Relaxed crystal structures

Cs2S (P42/mnm), relaxed in r2SCAN+rVV10:
{"group": "P4_2/mnm", "cell": {"a": 7.565, "c": 5.57}, "sites": [["S", "2a", 0, 0, 0], ["Cs", "4f", 0.3153, 0.3153, 0]]}

Cs2S (P4/nmm), relaxed in r2SCAN+rVV10:
{"group": "P4/nmm", "origin": 2, "cell": {"a": 5.277, "c": 8.655}, "sites": [["Cs", "2a", 0.75, 0.25, 0], ["Cs", "2c", 0.25, 0.25, 0.3685], ["S", "2c", 0.25, 0.25, 0.7522]]}

Cs2S2 (Pa-3), relaxed in r2SCAN+rVV10:
{"group": "Pa-3", "cell": {"a": 8.832}, "sites": [["Cs", "8c", 0.2813, 0.2813, 0.2813], ["S", "8c", 0.0687, 0.0687, 0.0687]]}
